Relaxed structures: amorphous Zr50Ti30Te20 oxide

A learned potential made each cell by melting and quenching, and DFT then relaxed it at 0 K.

A cell of the glass, with its volume free (O68Te7Ti10Zr17), relaxed in r2SCAN+rVV10:
102
Lattice="11.0731 0 0 0 11.0731 0 0 0 11.0731" pbc="T T T"
O 3.054 5.998 0.114
Ti 9.155 1.288 0.203
O 5.746 4.084 0.235
Zr 8.476 7.709 0.524
Te 2.571 7.72 0.559
O 4.815 1.541 0.705
O 4.392 8.334 0.721
O 8.141 4.187 0.794
O 7.436 1.685 0.955
O 10.337 2.516 0.96
Zr 10.235 4.83 1.152
O 6.479 10.43 1.237
O 9.884 8.851 1.385
O 1.721 1.888 1.637
O 9.265 0.182 1.751
O 0.432 6.203 1.847
O 8.885 6.36 2.041
Ti 5.405 9.107 2.02
O 6.888 7.971 2.129
Zr 6.615 3.499 2.165
Zr 3.641 1.488 2.324
O 3.743 10.424 2.387
O 2.482 7.742 2.46
Ti 7.575 0.278 2.587
O 4.525 3.336 2.626
Ti 10.245 9.639 2.912
Te 0.278 1.763 3.03
O 5.928 5.39 2.971
O 0.965 10.05 2.969
O 11.042 3.657 3.086
O 6.937 1.784 3.358
O 8.224 4.239 3.372
Zr 7.558 6.38 3.474
Ti 2.618 9.501 3.631
Zr 0.919 6.716 3.65
O 6.262 10.321 3.693
O 4.628 8.41 3.812
O 10.207 8.03 3.937
O 1.846 1.763 4.094
O 8.892 10.426 4.072
O 4.448 1.323 4.197
Zr 4.358 4.683 4.227
O 2.428 5.386 4.22
O 9.924 1.882 4.71
Zr 9.717 4.014 4.766
O 1.817 8.172 4.872
O 0.071 5.484 5.008
O 7.228 8.067 4.958
Te 5.728 9.211 5.103
O 5.866 3.599 5.177
O 2.947 10.429 5.153
Ti 5.964 1.837 5.251
O 8.621 5.994 5.266
O 4.791 6.161 5.561
O 3.199 3.51 5.713
O 10.948 9.993 5.722
Ti 9.188 0.48 5.76
Zr 3.061 1.379 5.782
Zr 9.28 8.338 5.806
O 7.531 1.001 5.864
Ti 1.684 4.633 5.886
O 0.384 3.395 6.266
O 4.879 1.299 6.611
O 8.745 3.685 6.553
Te 1.215 9.016 6.63
O 11.045 7.552 6.734
O 8.714 9.923 6.956
Ti 8.294 5.498 7.061
O 9.894 1.107 7.446
O 2.378 5.481 7.37
Zr 4.604 5.737 7.446
O 8.637 7.311 7.491
O 2.198 0.765 7.584
O 6.594 5.421 7.658
Zr 10.248 3.088 7.951
O 9.819 5.2 8.208
O 4.72 7.531 8.385
O 0.205 9.333 8.481
Zr 9.667 10.512 8.786
O 0.98 3.174 8.873
Zr 10.326 7.184 8.91
Te 6.385 8.363 8.852
O 4.144 4.368 8.964
Te 3.099 10.991 9.002
O 4.438 1.23 9.303
O 1.09 6.692 9.439
O 6.448 2.492 9.584
Zr 2.058 4.952 9.573
O 5.601 9.889 9.633
O 9.021 2.913 9.731
O 9.126 8.703 9.793
O 8.126 0.166 10.011
O 10.597 0.798 10.114
Te 7.46 4.076 10.078
Ti 4.528 3.067 10.251
O 2.089 0.464 10.434
O 6.749 7.39 10.386
Zr 6.194 0.59 10.535
O 9.585 6.262 10.682
Zr 0.961 2.241 10.77
O 2.844 3.204 10.778
O 0.615 4.373 10.975

A cell of the glass, with its volume free (O68Te7Ti10Zr17), relaxed in r2SCAN+rVV10:
102
Lattice="11.0591 0 0 0 11.0591 0 0 0 11.0591" pbc="T T T"
O 1.49 1.478 0.088
Zr 9.739 4.45 0.33
Zr 8.2 0.963 0.366
O 10.107 8.496 0.423
Zr 2.77 10.676 0.392
O 4.458 9.478 0.537
O 4.361 1.289 0.577
O 9.867 2.329 0.575
Ti 6.902 6.033 0.557
O 7.118 10.433 0.582
O 7.559 4.275 0.772
O 0.038 5.959 1.075
Ti 0.199 1.165 1.439
O 9.728 11.003 1.532
O 5.119 3.687 1.58
Zr 6.286 9.035 1.644
O 1.292 10.671 1.733
O 7.075 1.834 1.829
O 3.96 7.371 1.966
O 6.81 6.842 2.118
Te 10.122 9.156 2.165
Te 3.024 4.333 2.282
O 9.603 4.396 2.348
Zr 5.018 1.631 2.577
O 8.253 9.066 2.609
Zr 7.684 3.6 2.847
O 3.23 2.614 2.94
Ti 10.978 5.776 2.942
O 5.439 10.607 2.859
O 0.268 2.006 2.971
O 1.268 4.317 3.056
O 1.414 7.051 3.118
O 9.727 7.124 3.236
Ti 3.105 7.302 3.518
O 3.707 5.371 3.824
O 6.066 2.752 3.948
O 6.039 8.414 3.873
O 7.594 5.264 4.04
Zr 7.809 7.343 4.024
O 3.417 9.025 4.284
O 4.085 0.747 4.454
Ti 0.312 3.059 4.518
O 8.545 2.918 4.609
O 10.631 4.848 4.643
Te 5.018 9.961 4.66
Te 9.34 10.71 4.933
O 7.626 0.357 5.14
O 10.676 1.233 5.282
O 1.898 2.995 5.328
O 8.76 8.916 5.422
Zr 8.869 4.701 5.708
Zr 6.755 2.219 5.759
O 2.6 6.718 5.777
O 8.257 6.644 5.921
O 4.596 3.181 5.999
Zr 3.985 5.074 5.951
Zr 3.24 1.662 6.07
O 5.494 6.158 6.404
O 0.308 8.212 6.433
O 10.416 3.26 6.589
O 3.516 10.62 6.82
O 5.7 0.942 6.935
O 7.326 3.871 6.87
O 9.666 10.763 6.96
Zr 9.515 7.658 7.128
Te 2.054 7.985 7.078
Ti 10.657 1.485 7.176
O 1.412 1.171 7.266
O 10.057 5.611 7.324
O 8.334 1.739 7.565
O 3.767 5.219 8.032
O 1.558 3.844 8.098
O 3.812 1.868 8.238
Te 8.019 10.874 8.16
Te 4.513 0.069 8.317
Ti 10.717 4.196 8.307
O 8.335 8.948 8.303
Zr 5.653 6.188 8.445
O 1.607 6.792 8.464
O 7.628 6.638 8.645
Ti 7.54 3.174 8.683
O 10.891 2.23 8.905
O 4.551 7.779 8.964
O 6.021 4.15 9.115
O 10.225 7.596 9.147
Zr 1.876 1.963 9.221
O 9.008 3.954 9.334
Ti 2.431 5.016 9.253
O 2.761 11.034 9.446
O 9.05 0.129 9.656
O 0.273 5.005 9.9
Ti 8.41 7.726 9.891
O 6.858 1.952 9.995
O 3.167 3.525 10.187
Zr 0.59 7.197 10.547
O 5.247 5.891 10.743
Zr 5.135 3.088 10.757
O 2.453 6.14 10.768
O 2.029 8.688 10.831
Zr 3.885 7.617 10.89
O 6.853 7.969 10.908
O 8.726 6.245 10.978

A cell of the glass, with its volume free (O66Te6Ti10Zr17), relaxed in r2SCAN+rVV10:
99
Lattice="10.7542 0 0 0 10.7542 0 0 0 10.7542" pbc="T T T"
O 9.436 10.613 0.035
O 1.83 2.772 0.114
O 3.884 5.653 0.145
O 5.547 7.954 0.159
Zr 8.81 1.945 0.272
O 9.654 4.007 0.382
Ti 3.348 3.833 0.45
O 4.793 2.835 0.75
O 7.188 3.285 0.797
O 10.161 7.96 0.788
O 0.951 5.751 0.924
O 7.564 6.511 1.031
O 10.558 1.816 1.483
Te 2.74 6.871 1.478
O 5.092 0.054 1.623
O 1.516 0.1 1.746
Zr 0.626 3.77 1.691
Zr 8.203 4.818 1.708
O 7.662 1.082 1.841
O 2.675 4.108 2.129
O 4.085 8.377 2.079
Zr 6.177 7.559 2.18
O 7.701 9.059 2.361
Zr 5.735 1.918 2.475
Ti 10.543 8.427 2.518
O 1.56 8.232 2.614
O 5.236 5.765 2.747
Zr 3.265 10.257 2.707
O 10.018 10.117 2.87
O 3.712 1.504 3.019
O 9.78 4.272 2.981
Ti 0.432 0.925 3.177
Ti 8.165 10.643 3.265
O 7.311 3.706 3.4
O 1.088 2.676 3.627
O 7.566 6.168 3.585
O 4.941 3.404 3.815
O 6.327 0.511 3.905
O 9.848 7.405 3.898
O 9.51 1.416 4.037
O 1.69 10.732 4.141
O 6.059 8.181 4.171
Te 6.051 4.957 4.253
Te 0.596 5.818 4.312
Zr 3.022 3.011 4.4
O 4.027 9.834 4.621
Zr 9.103 3.203 4.807
O 2.36 5.045 4.882
O 8.003 9.778 4.882
Zr 8.002 7.687 5.003
Ti 5.864 9.88 5.059
O 7.465 2.348 5.546
O 10.309 4.895 5.541
O 1.237 7.228 5.485
O 3.252 1.401 5.625
Te 3.135 7.033 5.748
Ti 2.467 10.463 5.905
O 3.751 3.604 6.443
O 7.682 6.111 6.366
O 0.694 10.263 6.386
O 6.505 8.628 6.476
O 9.271 8.036 6.688
O 2.988 8.707 6.689
O 5.689 0.242 6.753
O 9.35 2.913 6.971
Ti 7.768 1.888 7.265
Zr 4.292 1.804 7.413
O 1.365 3.153 7.445
O 3.187 6.156 7.381
O 8.355 0.067 7.525
O 6.111 2.806 7.64
O 2.931 0.23 7.723
Zr 10.101 9.692 7.652
Ti 2.687 4.344 7.845
Ti 8.432 6.801 7.833
Ti 6.381 9.672 7.921
O 0.98 7.893 8.325
Zr 10.516 3.663 8.526
O 9.556 5.629 8.721
O 6.942 7.573 8.718
O 4.715 9.175 8.697
Zr 2.476 9.196 8.775
O 3.831 3.517 9.056
O 1.294 5.071 9.059
O 0.737 10.278 9.113
O 7.892 2.35 9.249
O 9.374 8.289 9.177
O 5.113 1.226 9.382
Te 5.3 6.757 9.444
O 10.44 1.983 9.581
O 6.301 5.169 9.609
Zr 6.039 3.158 9.709
O 7.003 10.112 9.712
Zr 0.344 6.771 9.825
O 2.964 10.462 10.426
Zr 4.996 10.33 10.472
Zr 1.084 0.816 10.642
O 2.241 7.754 10.58
Te 8.446 8.992 10.747

A cell of the glass, with its volume free (O66Te7Ti10Zr16), relaxed in r2SCAN+rVV10:
99
Lattice="11.0364 0 0 0 11.0364 0 0 0 11.0364" pbc="T T T"
O 5.063 1.697 0.442
Te 10.73 0.483 0.451
O 0.214 7.565 0.827
O 1.094 3.055 0.878
Zr 4.876 5.402 0.882
O 2.804 5.682 0.878
O 9.666 10.053 1.127
Zr 2.177 7.573 1.234
O 3.891 10.448 1.394
O 7.245 0.321 1.467
Ti 3.477 1.167 1.528
Zr 6.712 2.2 1.741
O 3.541 3.403 1.927
O 4.43 7.438 1.87
Ti 5.245 9.111 1.859
O 6.216 4.354 2.051
O 7.022 8.755 2.115
Te 1.767 4.18 2.203
Ti 8.1 10.147 2.471
O 2.026 0.965 2.57
O 5.063 1.579 2.961
Te 10.023 6.014 2.954
O 8.279 2.376 3.092
O 8.211 6.11 3.22
O 2.129 7.939 3.261
O 4.29 5.221 3.643
O 10.374 4.289 3.704
O 4.695 9.453 3.665
O 9.583 9.809 3.725
O 2.005 3.243 3.882
Ti 4.086 3.241 3.94
Zr 6.557 5.166 4.048
Zr 3.934 7.248 4.107
O 7.231 10.775 4.055
O 10.737 7.044 4.34
O 5.991 7.083 4.259
Zr 1.588 1.096 4.521
Ti 9.248 2.947 4.464
O 1.319 10.125 4.611
Zr 5.322 0.072 4.717
O 5.732 3.333 4.755
O 3.638 1.576 4.882
O 10.763 1.803 4.916
Ti 0.947 8.416 4.968
O 8.074 4.227 5.117
O 2.397 6.335 5.248
O 8.181 8.177 5.524
Te 8.905 9.901 5.48
O 3.363 3.807 5.989
O 4.329 8 6.004
O 10.528 8.983 6.138
Zr 6.388 7.657 6.204
O 8.736 2.182 6.297
O 6.23 5.484 6.35
O 6.262 9.836 6.302
O 3.777 10.729 6.317
O 5.828 1.292 6.383
O 1.664 1.573 6.641
Zr 6.915 3.163 6.568
O 1.778 8.432 6.697
Te 2.466 5.253 6.783
Zr 3.698 1.866 7.035
Zr 10.707 1.91 7.128
Ti 3.486 9.225 7.206
O 10.307 0.071 7.591
O 10.558 3.971 7.555
O 5.179 3.383 7.751
O 3.836 5.979 7.852
Ti 6.171 10.838 7.876
Zr 0.428 9.541 8.012
O 6.718 7.192 8.18
O 7.507 4.148 8.438
Zr 5.699 5.408 8.529
O 4.831 9.261 8.533
O 2.345 10.081 8.542
O 6.992 1.561 8.617
O 4.608 0.703 8.742
O 3.067 2.713 8.846
O 7.406 9.947 8.785
Te 10.614 5.173 9.001
O 10.727 8.046 9.085
O 0.391 1.944 9.246
Te 8.55 2.672 9.483
O 1.237 4.61 9.643
Zr 5.356 2.425 9.663
Zr 6.768 8.325 9.879
Ti 1.721 2.722 10.037
O 10.992 10.267 10.096
O 4.849 4.318 10.23
Zr 3.683 10.272 10.195
O 9.565 4.247 10.29
O 5.786 6.555 10.492
O 7.206 2.932 10.802
O 8.514 7.914 10.753
Ti 10.18 8.539 10.769
O 2.668 8.677 10.783
O 2.606 1.029 10.866
O 9.219 1.453 11.024
O 5.477 9.405 11

A cell of the glass, with its volume free (O68Te7Ti10Zr17), relaxed in r2SCAN+rVV10:
102
Lattice="10.8617 0 0 0 10.8617 0 0 0 10.8617" pbc="T T T"
Ti 10.161 9.334 0.032
O 7.211 6.782 0.07
O 4.617 2.509 0.236
O 2.313 1.446 0.396
Zr 2.224 10.335 0.506
Ti 6.466 2.53 0.627
Ti 8.017 5.195 0.663
O 0.155 10.776 1.076
O 1.42 5.882 1.261
O 4.079 10.708 1.323
O 4.683 5.65 1.378
O 9.633 6.173 1.37
O 2.801 3.552 1.487
Te 6.979 9.916 1.613
O 8.157 3.281 1.724
Ti 3.788 1.76 1.833
O 9.952 8.649 1.826
Zr 9.724 1.841 1.939
O 0.122 3.411 1.946
O 8.341 0.266 2.129
O 4.946 8.332 2.138
O 5.813 1.588 2.183
O 2.056 9.119 2.195
Te 1.554 4.494 2.491
O 7.505 5.646 2.578
O 7.649 8.387 2.684
Zr 5.726 6.695 2.824
O 2.43 0.693 2.898
Ti 9.428 7.191 2.953
Zr 0.255 9.87 3.042
Zr 3.773 9.581 3.167
O 10.684 0.957 3.549
O 6.138 10.186 3.48
O 3.977 2.515 3.639
Ti 8.065 4.11 3.696
O 0.324 7.816 3.816
O 9.787 5.357 3.871
O 8.907 2.527 4.045
O 6.366 3.517 3.981
O 4.361 5.815 4.062
Zr 5.927 1.347 4.248
O 4.172 0.202 4.707
O 8.701 7.402 4.744
O 6.222 7.466 4.722
O 9.464 9.893 4.744
O 1.644 10.061 4.713
O 3.484 8.22 4.759
Te 2.387 1.024 4.909
Zr 4.491 4.046 4.898
Zr 7.466 9.182 4.874
O 7.421 0.462 5.321
Zr 9.428 0.979 5.38
Zr 1.522 8.119 5.437
O 7.975 4.81 5.597
Ti 9.537 5.933 5.622
O 2.633 3.781 5.757
O 5.339 2.369 6.023
Zr 4.769 7.188 6.068
O 0.068 4.646 6.284
O 2.499 6.405 6.328
O 10.743 7.228 6.284
O 0.327 0.793 6.412
O 5.318 5.173 6.418
O 5.884 9.193 6.395
O 2.787 0.505 6.867
Te 1.752 4.802 7.066
Ti 7.094 5.303 7.209
O 1.144 9.092 7.339
O 8.974 1.383 7.501
O 8.664 6.414 7.582
O 3.867 8.268 7.638
Ti 1.309 0.253 7.831
Ti 5.735 2.392 7.791
O 8.378 9.202 7.829
O 6.413 0.651 7.95
O 6.205 6.853 7.893
Zr 10.182 8.203 7.947
Te 4.993 10.034 7.868
O 6.935 3.771 8.128
O 4.127 2.544 8.509
O 0.886 6.69 8.746
O 1.18 1.95 8.806
Zr 8.332 0.281 8.959
Zr 2.361 8.122 9.021
O 10.367 10.203 9.137
Te 10.33 3.059 9.189
Zr 7.439 7.822 9.196
O 5.988 9.251 9.278
O 2.519 10.155 9.334
O 3.299 4.932 9.821
O 9.568 7.634 9.839
Zr 2.805 2.957 10.026
O 0.85 4.075 10.083
O 9.317 4.766 10.18
O 7.15 1.407 10.322
Te 4.75 5.967 10.413
O 3.619 7.52 10.427
O 9.736 1.849 10.488
Zr 0.076 6.053 10.608
O 0.983 8.499 10.638
O 8.272 9.634 10.668
O 6.588 4.253 10.833

A cell of the glass, with its volume free (O66Te6Ti10Zr17), relaxed in r2SCAN+rVV10:
99
Lattice="10.8235 0 0 0 10.8235 0 0 0 10.8235" pbc="T T T"
O 1.017 4.613 0.008
O 7.16 8.713 0.169
O 7.103 5.533 0.448
O 2.741 2.825 0.503
Te 4.643 1.971 0.744
Zr 3.168 4.87 0.68
O 0.591 1.176 1.028
Zr 5.409 8.033 1.074
Zr 7.571 10.573 1.225
O 4.831 3.735 1.384
Ti 9.966 2.558 1.538
O 8.367 3.656 1.487
O 6.509 1.583 1.583
O 4.302 6.336 1.596
O 5.77 9.93 1.846
Te 1.46 10.557 1.824
O 10.756 9.462 1.958
O 3.858 0.981 2.168
Ti 7.298 5.43 2.235
O 8.968 1.135 2.293
O 0.313 3.391 2.528
O 2.096 5.472 2.485
O 6.587 7.214 2.59
O 3.926 8.595 2.596
O 8.277 9.475 2.786
O 8.893 5.893 2.991
Te 0.082 6.859 3.058
Ti 3.342 6.876 3.213
Zr 7.354 2.366 3.364
O 0.969 0.379 3.514
O 6.609 4.302 3.513
Zr 4.692 10.479 3.517
O 1.705 7.746 3.711
Zr 9.874 10.248 3.85
Zr 1.808 3.869 3.999
Ti 7.393 8.263 4.016
O 2.849 2.279 4.24
O 3.767 5.112 4.224
O 9.897 7.997 4.19
O 6.073 1.117 4.346
O 8.776 3.401 4.414
O 0.11 5.52 4.479
O 6.08 9.374 4.63
O 8.761 0.96 4.792
O 3.161 10.261 4.87
O 0.507 2.44 5.028
O 3.896 7.434 5.038
Zr 8.754 5.306 5.068
O 7.451 6.872 5.097
O 8.458 9.38 5.385
Zr 1.901 0.993 5.526
Te 5.035 5.597 5.577
O 0.36 9.9 5.574
Ti 9.727 2.433 5.817
Zr 7.128 0.046 5.939
Zr 2.453 8.562 5.917
O 1.978 4.524 6.072
O 0.88 7.37 6.233
O 5.124 3.766 6.327
O 10.044 4.181 6.514
Ti 0.547 5.522 6.609
Zr 9.951 8.555 6.57
O 7.472 4.775 6.663
O 3.202 1.823 6.832
O 9.462 6.527 6.802
O 7.593 1.994 6.941
O 10.239 1.399 7.175
O 5.588 10.408 7.186
O 4.07 5.804 7.25
O 2.197 10.367 7.384
Ti 6.558 3.354 7.722
Zr 3.354 3.774 7.672
O 8.216 10.332 7.722
O 3.047 8.094 7.829
Ti 8.014 5.993 8.074
O 7.389 7.635 8.181
Zr 4.211 0.623 8.265
O 1.611 3.184 8.405
O 1.043 5.856 8.365
O 10.714 8.896 8.374
O 4.969 2.533 8.514
Zr 8.964 1.209 8.739
O 6.77 4.849 8.942
Ti 3.653 6.831 8.961
Zr 6.828 9.438 9.094
Te 1.361 9.949 9.097
O 0.114 0.522 9.376
O 7.597 2.67 9.355
O 3.653 4.913 9.502
O 9.232 5.337 9.452
O 2.621 0.738 9.651
O 5.293 10.53 9.75
O 4.937 7.688 9.861
Zr 1.187 2.352 10.068
Te 0.481 6.249 10.098
O 8.153 0.011 10.155
O 9.914 2.708 10.42
Ti 8.071 4.185 10.39
O 2.302 6.901 10.442
